Relaxed surfaces of Ga2S3 (Cc)

Miller indices refer to the conventional cell with roughly a = 11.3 Å, b = 6.5 Å, c = 7.1 Å, beta = 121.1°. A slab's termination, or an adsorbate's site, needn't be the most stable one. Unless it was free, the lattice is the bulk crystal's, which may come from another functional.

A (010) slab (16 Ga and 24 S atoms), relaxed in r2SCAN:
40
Lattice="7.0595 0 0 -1.2476 9.6429 0 0 0 26.0073" pbc="T T F"
S 1.701 8.184 5.962
S 2.652 4.853 7.09
Ga 2.252 0.13 7.232
S 0.638 1.57 7.168
Ga 1.316 6.531 7.406
S -0.369 6.739 8.799
S 5.078 3.458 9.217
Ga 3.132 4.729 9.255
S 2.978 0.357 9.415
Ga 1.075 1.678 9.373
Ga -0.416 4.942 10.125
S 3.332 6.719 10.253
S 6.569 0.284 10.368
Ga 4.68 1.578 10.469
S 1.454 3.627 10.481
Ga 4.002 6.395 12.33
S 5.997 5.218 12.364
S 0.761 8.334 12.445
S 3.888 1.993 12.477
Ga 0.1 0.015 12.594
Ga 3.63 0.015 13.414
S 0.359 1.993 13.53
S 2.467 5.218 13.643
S 4.291 8.334 13.562
Ga 0.472 6.395 13.677
Ga 1.151 1.578 15.538
S 4.984 3.627 15.526
S 3.039 0.284 15.639
S -0.198 6.719 15.754
Ga 3.114 4.942 15.882
S 6.508 0.357 16.592
Ga 4.604 1.678 16.635
S 1.549 3.458 16.79
Ga -0.398 4.729 16.752
S 3.161 6.739 17.209
Ga 4.845 6.531 18.601
Ga 5.782 0.13 18.775
S 4.167 1.57 18.839
S 6.182 4.853 18.917
S 5.23 8.184 20.045

A (201) slab (16 Ga and 24 S atoms), relaxed in r2SCAN with the first 16 atoms held:
40
Lattice="6.4603 0 0 -3.2302 11.0705 0 0 0 26.8393" pbc="T T F"
S 0.566 5.112 11.183
S 2.65 0.49 11.582
Ga 2.803 4.715 11.701
S 3.791 6.749 12.183
Ga -2.601 11.046 12.29
S 5.894 1.934 12.72
S 0.58 8.383 13.119
Ga 3.657 1.537 13.238
S 2.669 3.572 13.72
Ga 2.601 7.868 13.828
S -2.664 9.827 14.257
S -0.58 5.206 14.656
Ga -0.427 9.43 14.776
S 3.791 0.395 15.257
Ga 3.86 4.691 15.365
S 2.664 6.65 15.794
S -2.563 10.012 7.054
S 4.005 0.551 7.761
Ga -0.639 10.057 8.021
S 2.612 6.956 8.47
Ga 6.052 0.174 8.605
S 0.605 2.111 9.045
Ga 0.815 6.631 9.61
S -0.603 8.354 9.653
S 3.814 3.739 10.012
Ga 3.64 7.959 10.187
Ga -0.647 3.009 10.608
S 2.664 9.96 10.65
Ga 0.462 6.107 16.383
S 0.472 1.724 16.507
S -0.561 8.268 16.776
Ga 2.701 1.627 16.895
S 3.763 3.56 17.36
Ga 0.683 9.696 17.954
Ga -0.427 3.243 18.1
S 2.788 9.347 18.252
S 0.461 5.235 18.416
Ga 0.327 0.362 18.476
S 2.725 0.319 18.827
S -0.499 1.864 19.858

A (110) slab (12 Ga and 18 S atoms), relaxed in r2SCAN with the first 12 atoms held:
30
Lattice="6.4904 0 0 -3.1608 6.3124 0 0 0 29.2304" pbc="T T F"
S 1.483 4.737 11.526
S 0.438 1.165 12.337
S -1.72 4.032 13.301
Ga 0.326 4.81 13.549
S 3.68 0.728 14.172
Ga 1.482 1.441 14.258
S 1.541 3.605 15.104
Ga 3.726 4.373 15.21
S 0.411 0.253 15.953
Ga 4.68 0.903 16.256
S 4.758 3.127 16.893
S 0.552 5.868 17.704
S 4.324 4.272 6.966
S 1.275 5.625 7.962
Ga 3.45 5.835 8.368
S 0.389 2.026 8.758
Ga -1.589 3.21 8.821
Ga 0.324 6.037 9.883
S -1.749 5.121 10.203
S 3.613 1.938 10.472
Ga 1.394 2.492 10.777
Ga 3.645 3.119 18.861
S 1.59 2.112 18.966
Ga 1.637 6.221 19.581
S 3.563 5.152 19.955
S 4.814 2.042 20.486
Ga 1.786 0.367 20.682
Ga 0.435 2.985 20.795
S 0.36 5.254 21.279
S 1.259 1.666 22.396

A (10-1) slab (12 Ga and 18 S atoms), relaxed in r2SCAN with the first 10 atoms held:
30
Lattice="6.4603 0 0 0 9.7233 0 0 0 23.2047" pbc="T T F"
S 2.669 3.76 10.471
S 0.561 8.622 10.471
Ga 3.86 1.846 11.012
Ga 5.831 6.708 11.012
S 5.88 2.355 11.724
S 3.81 7.217 11.724
Ga 0.427 0.452 12.193
Ga 2.803 5.314 12.193
S 2.664 0.819 12.734
S 0.566 5.681 12.734
S 3.773 3.272 6.919
S 5.917 8.134 6.919
Ga 2.612 1.746 7.944
S 0.455 1.819 7.902
Ga 0.618 6.607 7.944
S 2.775 6.68 7.902
Ga 3.687 4.759 8.594
Ga 6.003 9.621 8.594
S 3.743 0.298 9.297
S 5.948 5.16 9.297
S 3.752 4.209 13.947
S 5.938 9.07 13.947
Ga 2.651 2.183 14.638
Ga 0.58 7.044 14.638
Ga 5.766 1.164 15.307
Ga 3.924 6.026 15.307
S 0.69 2.808 15.465
S 2.54 7.669 15.465
S 3.865 1.379 16.327
S 5.826 6.241 16.327
